Relaxed surfaces of CaMgAl (Imma)

Miller indices refer to the conventional cell with roughly a = 5.9 Å, b = 6.0 Å, c = 8.3 Å. A slab's termination, or an adsorbate's site, needn't be the most stable one. Unless it was free, the lattice is the bulk crystal's, which may come from another functional.

A (121) slab (12 Al, 12 Ca and 12 Mg atoms), relaxed in RPBE:
36
Lattice="10.3356 0 0 3.3818 11.4786 0 0 0 22.717" pbc="T T F"
Mg 9.473 3.207 7.671
Ca 4.199 4.836 8.443
Ca 5.904 10.58 8.429
Mg 7.734 5.443 8.712
Mg 9.413 11.091 8.768
Al 1.586 2.447 8.935
Al 6.916 2.478 8.955
Al 3.251 8.258 8.996
Al 8.519 8.307 9.029
Ca 11.063 6.089 9.089
Ca 9.407 0.2 9.21
Mg 4.247 1.749 9.918
Mg 5.91 7.481 9.923
Ca 9.416 3.349 11.113
Ca 11.095 9.032 11.097
Al 3.376 6.692 11.341
Al 1.697 1.02 11.376
Al 6.89 0.978 11.365
Mg 2.536 3.856 11.359
Al 8.519 6.735 11.352
Mg 4.227 9.595 11.359
Ca 5.992 4.363 11.604
Ca 7.695 10.159 11.62
Mg 9.498 0.231 12.794
Mg 11.161 5.963 12.799
Ca 6.001 7.513 13.507
Ca 4.345 1.623 13.628
Al 5.203 10.933 13.721
Al 10.271 10.884 13.688
Al 8.492 5.235 13.762
Al 3.486 5.265 13.782
Mg 9.377 8.1 13.949
Mg 7.674 2.27 14.005
Ca 0.874 2.877 14.274
Ca 2.55 8.611 14.288
Mg 5.936 4.505 15.046

A (121) slab with H added as an adsorbate (12 Al, 12 Ca, 1 H and 12 Mg atoms), relaxed in RPBE with the first 23 atoms held:
37
Lattice="10.3356 0 0 3.3818 11.4786 0 0 0 22.717" pbc="T T F"
Mg 9.473 3.207 6.421
Ca 4.199 4.836 7.193
Ca 5.904 10.58 7.179
Mg 7.734 5.443 7.462
Mg 9.413 11.091 7.518
Al 1.586 2.447 7.685
Al 6.916 2.478 7.705
Al 3.251 8.258 7.746
Ca 11.063 6.089 7.839
Al 8.519 8.307 7.779
Ca 9.407 0.2 7.96
Mg 4.247 1.749 8.668
Mg 5.91 7.481 8.673
Ca 11.095 9.032 9.847
Ca 9.416 3.349 9.863
Al 1.697 1.02 10.126
Al 6.89 0.978 10.115
Mg 2.536 3.856 10.109
Al 3.376 6.692 10.091
Al 8.519 6.735 10.102
Mg 4.227 9.595 10.109
Ca 5.992 4.363 10.354
Ca 7.695 10.159 10.37
Mg 11.154 5.962 11.547
Mg 9.508 0.227 11.562
Ca 5.996 7.498 12.261
Al 10.301 10.838 12.389
Ca 4.419 1.65 12.455
Al 3.483 5.237 12.521
Al 8.49 5.225 12.508
Al 5.226 10.954 12.476
Mg 9.376 8.092 12.678
Mg 7.681 2.258 12.76
Ca 0.893 2.875 13.017
Ca 12.868 8.609 13.029
Mg 5.952 4.564 13.775
H 6.065 2.631 13.913

A (121) slab with H added as an adsorbate (12 Al, 12 Ca, 1 H and 12 Mg atoms), relaxed in RPBE with the first 23 atoms held:
37
Lattice="10.3356 0 0 3.3818 11.4786 0 0 0 22.717" pbc="T T F"
Mg 9.473 3.207 6.421
Ca 4.199 4.836 7.193
Ca 5.904 10.58 7.179
Mg 7.734 5.443 7.462
Mg 9.413 11.091 7.518
Al 1.586 2.447 7.685
Al 6.916 2.478 7.705
Al 3.251 8.258 7.746
Ca 11.063 6.089 7.839
Al 8.519 8.307 7.779
Ca 9.407 0.2 7.96
Mg 4.247 1.749 8.668
Mg 5.91 7.481 8.673
Ca 11.095 9.032 9.847
Ca 9.416 3.349 9.863
Al 1.697 1.02 10.126
Al 6.89 0.978 10.115
Mg 2.536 3.856 10.109
Al 3.376 6.692 10.091
Al 8.519 6.735 10.102
Mg 4.227 9.595 10.109
Ca 5.992 4.363 10.354
Ca 7.695 10.159 10.37
Mg 9.505 0.239 11.539
Mg 11.163 5.961 11.566
Ca 6.003 7.534 12.268
Ca 4.328 1.629 12.43
Al 10.268 10.884 12.424
Al 8.485 5.241 12.501
Al 3.491 5.306 12.533
Al 5.219 11.063 12.508
Mg 9.383 8.102 12.695
Mg 7.687 2.272 12.765
Ca 12.881 8.649 13.044
Ca 0.932 2.855 13.062
H 2.349 1.033 13.569
Mg 5.949 4.52 13.796

A (121) slab with OH added as an adsorbate (12 Al, 12 Ca, 1 H, 12 Mg and 1 O atoms), relaxed in RPBE with the first 23 atoms held:
38
Lattice="10.3356 0 0 3.3818 11.4786 0 0 0 22.717" pbc="T T F"
Mg 9.473 3.207 6.421
Ca 4.199 4.836 7.193
Ca 5.904 10.58 7.179
Mg 7.734 5.443 7.462
Mg 9.413 11.091 7.518
Al 1.586 2.447 7.685
Al 6.916 2.478 7.705
Al 3.251 8.258 7.746
Ca 11.063 6.089 7.839
Al 8.519 8.307 7.779
Ca 9.407 0.2 7.96
Mg 4.247 1.749 8.668
Mg 5.91 7.481 8.673
Ca 11.095 9.032 9.847
Ca 9.416 3.349 9.863
Al 1.697 1.02 10.126
Al 6.89 0.978 10.115
Mg 2.536 3.856 10.109
Al 3.376 6.692 10.091
Al 8.519 6.735 10.102
Mg 4.227 9.595 10.109
Ca 5.992 4.363 10.354
Ca 7.695 10.159 10.37
Mg 11.148 5.963 11.536
Mg 9.51 0.232 11.571
Ca 5.988 7.503 12.258
Al 10.315 10.806 12.377
Ca 4.422 1.636 12.492
Al 8.477 5.223 12.496
Al 3.473 5.283 12.522
Al 5.226 10.955 12.479
Mg 9.366 8.083 12.686
Mg 7.678 2.264 12.763
Ca 0.893 2.873 13.005
Ca 2.539 8.609 13.038
Mg 5.927 4.61 13.83
O 6.005 2.582 14.08
H 6.114 2.106 14.92

A (121) slab with OH added as an adsorbate (12 Al, 12 Ca, 1 H, 12 Mg and 1 O atoms), relaxed in RPBE with the first 23 atoms held:
38
Lattice="10.3356 0 0 3.3818 11.4786 0 0 0 22.717" pbc="T T F"
Mg 9.473 3.207 6.421
Ca 4.199 4.836 7.193
Ca 5.904 10.58 7.179
Mg 7.734 5.443 7.462
Mg 9.413 11.091 7.518
Al 1.586 2.447 7.685
Al 6.916 2.478 7.705
Al 3.251 8.258 7.746
Ca 11.063 6.089 7.839
Al 8.519 8.307 7.779
Ca 9.407 0.2 7.96
Mg 4.247 1.749 8.668
Mg 5.91 7.481 8.673
Ca 11.095 9.032 9.847
Ca 9.416 3.349 9.863
Al 1.697 1.02 10.126
Al 6.89 0.978 10.115
Mg 2.536 3.856 10.109
Al 3.376 6.692 10.091
Al 8.519 6.735 10.102
Mg 4.227 9.595 10.109
Ca 5.992 4.363 10.354
Ca 7.695 10.159 10.37
Mg 9.513 0.265 11.575
Mg 11.162 5.973 11.556
Ca 6.008 7.535 12.246
Al 5.173 10.805 12.397
Al 10.266 10.904 12.429
Al 8.485 5.254 12.498
Al 3.507 5.391 12.485
Ca 4.215 1.626 12.701
Mg 9.385 8.117 12.699
Mg 7.638 2.292 12.754
Ca 2.554 8.647 13.059
Ca 0.957 2.945 13.208
Mg 5.953 4.576 13.791
O 2.704 2.139 14.298
H 2.639 1.548 15.064

A (211) slab (12 Al, 12 Ca and 12 Mg atoms), relaxed in RPBE:
36
Lattice="5.9832 0 0 -0.214 19.8935 0 0 0 22.6919" pbc="T T F"
Al 4.422 2.473 8.012
Ca 4.386 7.686 8.455
Ca 1.198 17.592 8.548
Mg 0.072 4.668 8.592
Mg 1.421 9.528 8.717
Mg 2.79 14.54 8.736
Mg 4.172 19.55 8.782
Al 3.089 4.6 8.91
Ca 1.472 1.533 9.044
Al 5.792 14.602 8.966
Ca 4.474 11.434 9.056
Al 1.513 6.775 10.018
Al 4.26 16.796 10.032
Ca 1.356 12.213 11.057
Ca 4.376 2.212 11.194
Mg 1.454 4.102 11.346
Al -0.058 9.118 11.312
Mg 2.923 9.079 11.339
Mg 4.338 14.049 11.346
Al 2.752 18.981 11.38
Mg 5.754 19.02 11.353
Ca 4.515 5.993 11.498
Ca 1.338 15.885 11.635
Al 1.395 1.43 12.674
Al 4.417 11.303 12.66
Ca 1.435 6.672 13.648
Ca 4.202 16.665 13.636
Al 2.885 13.497 13.726
Al 5.801 3.605 13.782
Mg 4.504 8.549 13.91
Mg -0.096 13.558 13.956
Mg 1.273 18.57 13.975
Mg 2.835 3.537 14.099
Ca 1.495 10.507 14.144
Ca 4.504 0.519 14.237
Al 4.469 5.732 14.68

A (211) slab with H added as an adsorbate (12 Al, 12 Ca, 1 H and 12 Mg atoms), relaxed in RPBE with the first 23 atoms held:
37
Lattice="5.9832 0 0 -0.214 19.8935 0 0 0 22.6919" pbc="T T F"
Al 4.422 2.473 6.762
Ca 4.386 7.686 7.205
Mg 0.072 4.668 7.342
Ca 1.198 17.592 7.298
Mg 1.421 9.528 7.467
Mg 2.79 14.54 7.486
Mg 4.172 19.55 7.532
Al 3.089 4.6 7.66
Al 5.792 14.602 7.716
Ca 1.472 1.533 7.794
Ca 4.474 11.434 7.806
Al 1.513 6.775 8.768
Al 4.26 16.796 8.782
Ca 1.356 12.213 9.807
Ca 4.376 2.212 9.944
Mg 1.454 4.102 10.096
Al -0.058 9.118 10.062
Mg 2.923 9.079 10.089
Mg 4.338 14.049 10.096
Al 2.752 18.981 10.13
Mg 5.754 19.02 10.103
Ca 4.515 5.993 10.248
Ca 1.338 15.885 10.385
Al 1.38 1.424 11.439
Al 4.417 11.271 11.395
Ca 4.196 16.65 12.39
Al 5.777 3.572 12.525
Al 2.883 13.482 12.48
Ca 1.396 6.723 12.561
Mg 4.669 8.543 12.707
Mg -0.099 13.529 12.705
Mg 1.269 18.557 12.722
Mg 2.789 3.5 12.845
Ca 1.497 10.447 12.918
Ca 4.485 0.492 12.975
Al 4.399 5.656 13.382
H 0.444 8.602 13.654

A (211) slab with OH added as an adsorbate (12 Al, 12 Ca, 1 H, 12 Mg and 1 O atoms), relaxed in RPBE with the first 23 atoms held:
38
Lattice="5.9832 0 0 -0.214 19.8935 0 0 0 22.6919" pbc="T T F"
Al 4.422 2.473 6.762
Ca 4.386 7.686 7.205
Mg 0.072 4.668 7.342
Ca 1.198 17.592 7.298
Mg 1.421 9.528 7.467
Mg 2.79 14.54 7.486
Mg 4.172 19.55 7.532
Al 3.089 4.6 7.66
Al 5.792 14.602 7.716
Ca 1.472 1.533 7.794
Ca 4.474 11.434 7.806
Al 1.513 6.775 8.768
Al 4.26 16.796 8.782
Ca 1.356 12.213 9.807
Ca 4.376 2.212 9.944
Mg 1.454 4.102 10.096
Al -0.058 9.118 10.062
Mg 2.923 9.079 10.089
Mg 4.338 14.049 10.096
Al 2.752 18.981 10.13
Mg 5.754 19.02 10.103
Ca 4.515 5.993 10.248
Ca 1.338 15.885 10.385
Al 1.371 1.422 11.435
Al 4.408 11.28 11.388
Ca 4.197 16.655 12.392
Al 5.769 3.573 12.531
Al 2.884 13.494 12.487
Ca 1.394 6.722 12.58
Mg 4.669 8.541 12.688
Mg -0.097 13.54 12.71
Mg 1.268 18.557 12.726
Mg 2.773 3.479 12.851
Ca 1.509 10.46 12.925
Ca 4.481 0.488 12.975
Al 4.367 5.636 13.389
O 0.497 8.606 13.833
H 0.36 8.416 14.775

A (211) slab with OH added as an adsorbate (12 Al, 12 Ca, 1 H, 12 Mg and 1 O atoms), relaxed in RPBE with the first 23 atoms held:
38
Lattice="5.9832 0 0 -0.214 19.8935 0 0 0 22.6919" pbc="T T F"
Al 4.422 2.473 6.762
Ca 4.386 7.686 7.205
Mg 0.072 4.668 7.342
Ca 1.198 17.592 7.298
Mg 1.421 9.528 7.467
Mg 2.79 14.54 7.486
Mg 4.172 19.55 7.532
Al 3.089 4.6 7.66
Al 5.792 14.602 7.716
Ca 1.472 1.533 7.794
Ca 4.474 11.434 7.806
Al 1.513 6.775 8.768
Al 4.26 16.796 8.782
Ca 1.356 12.213 9.807
Ca 4.376 2.212 9.944
Mg 1.454 4.102 10.096
Al -0.058 9.118 10.062
Mg 2.923 9.079 10.089
Mg 4.338 14.049 10.096
Al 2.752 18.981 10.13
Mg 5.754 19.02 10.103
Ca 4.515 5.993 10.248
Ca 1.338 15.885 10.385
Al 1.391 1.428 11.426
Al 4.415 11.309 11.412
Ca 1.442 6.658 12.411
Al 5.814 3.59 12.542
Al 2.873 13.528 12.489
Ca 4.158 16.747 12.494
Mg 4.511 8.549 12.657
Mg -0.11 13.581 12.732
Mg 1.329 18.584 12.727
Mg 2.844 3.525 12.837
Ca 1.497 10.521 12.891
Ca 4.469 0.44 12.998
Al 4.471 5.712 13.424
O 3.111 18.424 13.843
H 3.005 18.249 14.794

A (013) slab (12 Al, 12 Ca and 12 Mg atoms), relaxed in RPBE:
36
Lattice="10.4182 0 0 3.4493 11.4824 0 0 0 22.6534" pbc="T T F"
Al 6.211 10.672 7.921
Ca 7.81 0.827 8.399
Ca 9.504 6.506 8.417
Mg 0.939 1.299 8.712
Mg 3.509 9.901 8.73
Mg 1.698 4.222 8.808
Mg 2.513 7.081 8.838
Al 7 4.158 8.914
Al 8.577 9.926 8.878
Ca 6.023 7.601 9.123
Ca 4.29 1.823 9.187
Al 11.2 9.217 9.841
Al 9.569 3.35 9.966
Ca 4.395 4.946 11.065
Ca 6.1 10.688 11.176
Al 1.712 2.641 11.315
Mg 7.002 2.586 11.335
Mg 7.851 5.466 11.327
Al 3.571 8.29 11.338
Mg 8.7 8.345 11.318
Mg 9.576 11.207 11.327
Ca 9.602 0.243 11.478
Ca 11.306 5.985 11.589
Al 6.133 7.581 12.687
Al 4.502 1.714 12.812
Ca 9.679 3.33 13.531
Ca 11.411 9.109 13.466
Al 8.702 6.773 13.74
Al 7.125 1.006 13.776
Mg 2.771 3.85 13.815
Mg 3.585 6.71 13.845
Mg 1.775 1.031 13.923
Mg 4.344 9.632 13.941
Ca 6.198 4.425 14.236
Ca 7.892 10.104 14.255
Al 9.491 0.259 14.733

A (013) slab with H added as an adsorbate (12 Al, 12 Ca, 1 H and 12 Mg atoms), relaxed in RPBE with the first 23 atoms held:
37
Lattice="10.4182 0 0 3.4493 11.4824 0 0 0 22.6534" pbc="T T F"
Al 6.211 10.672 6.671
Ca 7.81 0.827 7.149
Ca 9.504 6.506 7.167
Mg 0.939 1.299 7.462
Mg 3.509 9.901 7.48
Mg 1.698 4.222 7.558
Mg 2.513 7.081 7.588
Al 8.577 9.926 7.628
Al 7 4.158 7.664
Ca 4.29 1.823 7.937
Ca 6.023 7.601 7.873
Al 11.2 9.217 8.591
Al 9.569 3.35 8.716
Ca 4.395 4.946 9.815
Ca 6.1 10.688 9.926
Al 1.712 2.641 10.065
Mg 7.002 2.586 10.085
Mg 7.851 5.466 10.077
Al 3.571 8.29 10.088
Mg 8.7 8.345 10.068
Mg 9.576 11.207 10.077
Ca 9.602 0.243 10.228
Ca 11.306 5.985 10.339
Al 4.478 1.733 11.506
Al 6.142 7.572 11.467
Ca 11.391 9.058 12.181
Ca 9.776 3.296 12.39
Al 7.094 1.002 12.53
Al 8.701 6.772 12.492
Mg 2.748 3.844 12.613
Mg 3.6 6.69 12.592
Mg 1.741 1.058 12.708
Mg 4.345 9.622 12.717
Ca 6.22 4.416 12.968
Ca 7.908 10.124 13.009
Al 9.387 0.135 13.464
H 1.393 2.836 13.582

A (013) slab with H added as an adsorbate (12 Al, 12 Ca, 1 H and 12 Mg atoms), relaxed in RPBE with the first 23 atoms held:
37
Lattice="10.4182 0 0 3.4493 11.4824 0 0 0 22.6534" pbc="T T F"
Al 6.211 10.672 6.671
Ca 7.81 0.827 7.149
Ca 9.504 6.506 7.167
Mg 0.939 1.299 7.462
Mg 3.509 9.901 7.48
Mg 1.698 4.222 7.558
Mg 2.513 7.081 7.588
Al 8.577 9.926 7.628
Al 7 4.158 7.664
Ca 4.29 1.823 7.937
Ca 6.023 7.601 7.873
Al 11.2 9.217 8.591
Al 9.569 3.35 8.716
Ca 4.395 4.946 9.815
Ca 6.1 10.688 9.926
Al 1.712 2.641 10.065
Mg 7.002 2.586 10.085
Mg 7.851 5.466 10.077
Al 3.571 8.29 10.088
Mg 8.7 8.345 10.068
Mg 9.576 11.207 10.077
Ca 9.602 0.243 10.228
Ca 11.306 5.985 10.339
Al 6.136 7.577 11.454
Al 4.544 1.708 11.563
Ca 11.42 9.093 12.228
Ca 9.619 3.302 12.398
Al 8.701 6.782 12.49
Al 7.157 1.118 12.624
Mg 2.78 3.836 12.558
Mg 3.591 6.693 12.579
Mg 1.777 1.023 12.654
Mg 4.37 9.603 12.678
Ca 6.218 4.438 13.007
Ca 7.909 10.116 13.009
Al 9.569 0.157 13.476
H 7.542 2.663 13.519

A (013) slab with H added as an adsorbate (12 Al, 12 Ca, 1 H and 12 Mg atoms), relaxed in RPBE with the first 23 atoms held:
37
Lattice="10.4182 0 0 3.4493 11.4824 0 0 0 22.6534" pbc="T T F"
Al 6.211 10.672 6.671
Ca 7.81 0.827 7.149
Ca 9.504 6.506 7.167
Mg 0.939 1.299 7.462
Mg 3.509 9.901 7.48
Mg 1.698 4.222 7.558
Mg 2.513 7.081 7.588
Al 8.577 9.926 7.628
Al 7 4.158 7.664
Ca 4.29 1.823 7.937
Ca 6.023 7.601 7.873
Al 11.2 9.217 8.591
Al 9.569 3.35 8.716
Ca 4.395 4.946 9.815
Ca 6.1 10.688 9.926
Al 1.712 2.641 10.065
Mg 7.002 2.586 10.085
Mg 7.851 5.466 10.077
Al 3.571 8.29 10.088
Mg 8.7 8.345 10.068
Mg 9.576 11.207 10.077
Ca 9.602 0.243 10.228
Ca 11.306 5.985 10.339
Al 6.133 7.575 11.442
Al 4.518 1.713 11.545
Ca 11.42 9.105 12.208
Ca 9.696 3.315 12.285
Al 7.11 0.998 12.525
Al 8.701 6.774 12.486
Mg 2.786 3.834 12.571
Mg 3.601 6.702 12.594
Mg 1.778 1.031 12.801
Mg 4.348 9.616 12.812
Ca 6.207 4.427 12.974
Ca 7.868 10.111 13.036
Al 9.445 0.247 13.472
H 5.8 10.759 13.615

A (013) slab with OH added as an adsorbate (12 Al, 12 Ca, 1 H, 12 Mg and 1 O atoms), relaxed in RPBE with the first 23 atoms held:
38
Lattice="10.4182 0 0 3.4493 11.4824 0 0 0 22.6534" pbc="T T F"
Al 6.211 10.672 6.671
Ca 7.81 0.827 7.149
Ca 9.504 6.506 7.167
Mg 0.939 1.299 7.462
Mg 3.509 9.901 7.48
Mg 1.698 4.222 7.558
Mg 2.513 7.081 7.588
Al 8.577 9.926 7.628
Al 7 4.158 7.664
Ca 4.29 1.823 7.937
Ca 6.023 7.601 7.873
Al 11.2 9.217 8.591
Al 9.569 3.35 8.716
Ca 4.395 4.946 9.815
Ca 6.1 10.688 9.926
Al 1.712 2.641 10.065
Mg 7.002 2.586 10.085
Mg 7.851 5.466 10.077
Al 3.571 8.29 10.088
Mg 8.7 8.345 10.068
Mg 9.576 11.207 10.077
Ca 9.602 0.243 10.228
Ca 11.306 5.985 10.339
Al 4.494 1.731 11.518
Al 6.149 7.578 11.458
Ca 11.384 9.033 12.167
Ca 9.764 3.285 12.427
Al 7.084 1.005 12.536
Al 8.702 6.766 12.494
Mg 2.777 3.869 12.615
Mg 3.614 6.71 12.589
Mg 1.741 1.046 12.709
Mg 4.351 9.632 12.713
Ca 6.228 4.437 12.963
Ca 7.91 10.116 13.002
Al 9.334 0.072 13.482
O 1.343 2.889 13.706
H 1.316 2.872 14.677

A (013) slab with OH added as an adsorbate (12 Al, 12 Ca, 1 H, 12 Mg and 1 O atoms), relaxed in RPBE with the first 23 atoms held:
38
Lattice="10.4182 0 0 3.4493 11.4824 0 0 0 22.6534" pbc="T T F"
Al 6.211 10.672 6.671
Ca 7.81 0.827 7.149
Ca 9.504 6.506 7.167
Mg 0.939 1.299 7.462
Mg 3.509 9.901 7.48
Mg 1.698 4.222 7.558
Mg 2.513 7.081 7.588
Al 8.577 9.926 7.628
Al 7 4.158 7.664
Ca 4.29 1.823 7.937
Ca 6.023 7.601 7.873
Al 11.2 9.217 8.591
Al 9.569 3.35 8.716
Ca 4.395 4.946 9.815
Ca 6.1 10.688 9.926
Al 1.712 2.641 10.065
Mg 7.002 2.586 10.085
Mg 7.851 5.466 10.077
Al 3.571 8.29 10.088
Mg 8.7 8.345 10.068
Mg 9.576 11.207 10.077
Ca 9.602 0.243 10.228
Ca 11.306 5.985 10.339
Al 6.128 7.585 11.402
Al 4.507 1.697 11.554
Ca 9.696 3.396 12.26
Ca 11.495 9.085 12.378
Al 7.106 1.011 12.531
Al 8.68 6.779 12.5
Mg 2.788 3.828 12.569
Mg 3.606 6.677 12.632
Mg 1.77 1.02 12.69
Mg 4.299 9.62 12.746
Ca 6.212 4.393 12.982
Ca 7.894 10.082 12.989
Al 9.471 0.448 13.495
O 2.92 8.283 13.691
H 2.868 8.329 14.659

A (013) slab with OH added as an adsorbate (12 Al, 12 Ca, 1 H, 12 Mg and 1 O atoms), relaxed in RPBE with the first 23 atoms held:
38
Lattice="10.4182 0 0 3.4493 11.4824 0 0 0 22.6534" pbc="T T F"
Al 6.211 10.672 6.671
Ca 7.81 0.827 7.149
Ca 9.504 6.506 7.167
Mg 0.939 1.299 7.462
Mg 3.509 9.901 7.48
Mg 1.698 4.222 7.558
Mg 2.513 7.081 7.588
Al 8.577 9.926 7.628
Al 7 4.158 7.664
Ca 4.29 1.823 7.937
Ca 6.023 7.601 7.873
Al 11.2 9.217 8.591
Al 9.569 3.35 8.716
Ca 4.395 4.946 9.815
Ca 6.1 10.688 9.926
Al 1.712 2.641 10.065
Mg 7.002 2.586 10.085
Mg 7.851 5.466 10.077
Al 3.571 8.29 10.088
Mg 8.7 8.345 10.068
Mg 9.576 11.207 10.077
Ca 9.602 0.243 10.228
Ca 11.306 5.985 10.339
Al 6.141 7.575 11.455
Al 4.545 1.679 11.61
Ca 9.7 3.365 12.275
Al 8.661 6.658 12.43
Al 7.211 1.139 12.49
Mg 1.776 1.038 12.647
Mg 2.804 3.837 12.557
Mg 3.587 6.704 12.582
Ca 11.227 9.104 12.739
Mg 4.28 9.636 12.671
Ca 6.21 4.416 13
Ca 7.874 10.02 13.183
Al 9.535 0.334 13.51
O 9.72 9.649 14.316
H 10.088 10.259 14.976

A (011) slab with Ca4Mg2 beyond the crystal's formula (8 Al, 12 Ca and 10 Mg atoms), relaxed in r2SCAN:
30
Lattice="5.8907 0 0 0.0184 10.2135 0 0 0 25.8341" pbc="T T F"
Ca 0.045 6.634 7.437
Ca 2.974 1.834 7.458
Mg 3.045 8.473 7.919
Al 0.083 3.364 8.123
Ca 0.063 0.019 8.67
Ca 3.018 5.047 8.769
Al 1.541 2.529 10.474
Mg 4.479 2.515 10.499
Mg 0.079 5.074 10.5
Mg 1.534 7.632 10.472
Al 4.5 7.614 10.478
Mg 3.015 10.198 10.469
Ca 0.089 10.171 12.335
Ca 3.01 5.076 12.359
Al 3.089 1.621 12.946
Al 0.077 6.772 12.888
Ca 0.156 3.316 13.475
Ca 3.095 8.434 13.499
Mg 3.087 3.318 15.334
Mg 4.578 5.877 15.335
Mg 1.632 0.761 15.362
Al 4.557 0.778 15.356
Al 1.625 5.863 15.36
Mg 0.17 8.408 15.365
Ca 0.149 3.346 17.065
Ca 3.103 8.373 17.164
Al 3.083 5.029 17.711
Mg 0.139 10.133 17.915
Ca 3.121 1.758 18.398
Ca 0.192 6.558 18.376

A (011) slab with AlCa2 beyond the crystal's formula (5 Al, 6 Ca and 4 Mg atoms), relaxed in r2SCAN:
15
Lattice="5.8998 0 0 -2.9499 5.0988 0 0 0 25.8341" pbc="T T F"
Ca 2.95 1.766 7.501
Al 0 3.543 8.09
Ca 0 0.086 8.712
Al 2.95 0.083 10.467
Mg -1.476 2.636 10.476
Mg 1.476 2.636 10.476
Ca 0 0.077 12.351
Al 2.95 1.818 12.917
Ca 0 3.56 13.483
Mg 1.476 1.001 15.358
Mg 4.424 1.001 15.358
Al 2.95 3.554 15.367
Ca 0 3.55 17.122
Al 0 0.094 17.744
Ca 2.95 1.871 18.334

A (011) slab with Ca3Mg3 beyond the crystal's formula (3 Al, 6 Ca and 6 Mg atoms), relaxed in r2SCAN:
15
Lattice="5.8998 0 0 -2.9499 5.0988 0 0 0 25.8341" pbc="T T F"
Ca 2.95 1.749 7.388
Mg 0 3.496 7.95
Ca 0 0.086 8.719
Al 2.95 0.098 10.49
Mg -1.487 2.627 10.493
Mg 1.487 2.627 10.493
Ca 0 0.078 12.338
Al 2.95 1.818 12.917
Ca 0 3.558 13.496
Mg 1.487 1.009 15.341
Mg 4.413 1.009 15.341
Al 2.95 3.539 15.345
Ca 0 3.551 17.115
Mg 0 0.141 17.884
Ca 2.95 1.888 18.446

A (011) slab (10 Al, 10 Ca and 10 Mg atoms), relaxed in r2SCAN:
30
Lattice="5.8907 0 0 0.0184 10.2135 0 0 0 25.8341" pbc="T T F"
Ca 0.073 6.795 7.513
Mg 2.962 1.651 7.979
Al 0.166 3.33 8.141
Al 3.075 8.463 8.095
Ca 0.061 0.03 8.611
Ca 3.037 4.972 8.631
Mg 1.559 7.623 10.448
Al 4.505 7.631 10.444
Al 1.534 2.501 10.537
Mg 4.503 2.509 10.52
Mg 0.082 5.069 10.471
Mg 3.032 10.158 10.512
Ca 3.022 5.07 12.306
Ca 0.088 10.171 12.341
Al 0.121 6.765 12.88
Al 3.045 1.628 12.954
Ca 0.144 3.322 13.528
Ca 3.097 8.435 13.494
Al 1.632 5.891 15.297
Mg 4.554 5.884 15.314
Mg 0.152 8.448 15.322
Mg 1.607 0.77 15.386
Al 4.551 0.761 15.391
Mg 3.084 3.324 15.363
Ca 0.129 3.42 17.203
Ca 3.105 8.362 17.223
Al 3 5.062 17.693
Al 0.11 10.142 17.739
Mg 0.204 6.742 17.855
Ca 3.093 1.598 18.321

A (011) slab with CaMg beyond the crystal's formula (5 Al, 6 Ca and 6 Mg atoms), relaxed in r2SCAN:
17
Lattice="5.8998 0 0 -2.9499 5.0988 0 0 0 28.3448" pbc="T T F"
Ca 0 0.108 7.635
Mg -1.477 2.646 9.306
Mg 1.477 2.646 9.306
Al 2.95 0.104 9.431
Ca 0 0.074 11.142
Al 2.95 1.8 11.738
Ca 0 3.541 12.346
Mg 1.475 0.998 14.172
Mg 4.425 0.998 14.172
Al 2.95 3.548 14.172
Ca 0 3.554 15.999
Al 0 0.196 16.606
Ca 2.95 1.922 17.202
Al 0 1.893 18.914
Mg -1.477 4.449 19.039
Mg 1.477 4.449 19.039
Ca 2.95 1.888 20.71

A (011) slab with Ca2 beyond the crystal's formula (8 Al, 10 Ca and 8 Mg atoms), relaxed in r2SCAN:
26
Lattice="5.8907 0 0 0.0184 10.2135 0 0 0 25.8341" pbc="T T F"
Ca 3.024 1.87 7.538
Al 0.157 3.164 8.14
Ca 3.112 5.195 8.666
Ca 0.1 10.072 8.704
Mg 0.133 5.088 10.415
Mg 3.067 10.143 10.417
Al 1.609 2.531 10.472
Mg 4.52 2.511 10.485
Mg 1.592 7.618 10.551
Al 4.55 7.614 10.669
Ca 3.031 5.067 12.322
Ca 0.1 10.168 12.288
Al 3.062 1.688 12.871
Al 0.104 6.704 12.963
Ca 0.135 3.326 13.512
Ca 3.084 8.438 13.546
Al 4.506 0.778 15.165
Mg 1.574 0.775 15.283
Mg 4.537 5.881 15.349
Mg 3.033 3.305 15.419
Al 1.557 5.861 15.362
Mg 0.118 8.463 15.417
Ca 3.084 8.533 17.13
Ca 0.054 3.197 17.168
Al 3.009 5.228 17.695
Ca 0.142 6.522 18.296

A (011) slab with Ca6 beyond the crystal's formula (8 Al, 14 Ca and 8 Mg atoms), relaxed in r2SCAN:
30
Lattice="5.8907 0 0 0.0184 10.2135 0 0 0 25.8341" pbc="T T F"
Ca 0.089 6.316 7.332
Ca 2.994 2.049 7.42
Ca 3.089 8.489 7.417
Al 0.095 3.317 8.216
Ca 0.098 0.089 8.658
Ca 3.044 5.032 8.878
Mg 1.533 7.649 10.409
Al 4.498 7.635 10.402
Mg 3.032 10.195 10.423
Al 1.561 2.53 10.52
Mg 0.09 5.081 10.538
Mg 4.485 2.507 10.553
Ca 0.101 10.158 12.325
Ca 3.008 5.089 12.367
Al 0.069 6.806 12.867
Al 3.097 1.586 12.967
Ca 0.158 3.303 13.467
Ca 3.084 8.448 13.509
Mg 3.076 3.311 15.296
Al 1.605 5.863 15.314
Mg 4.571 5.886 15.281
Mg 1.633 0.743 15.425
Al 4.559 0.758 15.432
Mg 0.152 8.411 15.411
Ca 0.122 3.361 16.956
Ca 3.069 8.304 17.176
Al 3.071 5.076 17.619
Ca 0.172 6.343 18.414
Ca 0.095 10.117 18.417
Ca 3.077 2.077 18.502

A (011) slab with Ca4 beyond the crystal's formula (8 Al, 12 Ca and 8 Mg atoms), relaxed in r2SCAN:
28
Lattice="5.8998 0 0 0 10.1976 0 0 0 25.8341" pbc="T T F"
Ca 2.95 1.923 7.488
Ca 0 6.626 7.474
Al 0 3.471 8.114
Ca 0 0.156 8.761
Ca 2.95 5.112 8.81
Mg 1.471 7.754 10.441
Mg 4.429 7.754 10.441
Al 2.95 0.135 10.517
Mg 1.472 2.643 10.519
Mg 4.428 2.643 10.519
Al 0 5.203 10.475
Ca 0 0.057 12.34
Ca 2.95 5.211 12.362
Al 2.95 1.818 12.917
Al 0 6.917 12.917
Ca 0 3.58 13.494
Ca 2.95 8.623 13.472
Mg 1.472 0.994 15.315
Mg 4.428 0.994 15.315
Al 2.95 3.501 15.317
Mg 1.471 6.08 15.393
Mg 4.429 6.08 15.393
Al 0 8.632 15.359
Ca 2.95 8.722 17.024
Ca 0 3.481 17.073
Al 0 0.165 17.72
Ca 2.95 1.713 18.346
Ca 0 7.209 18.36
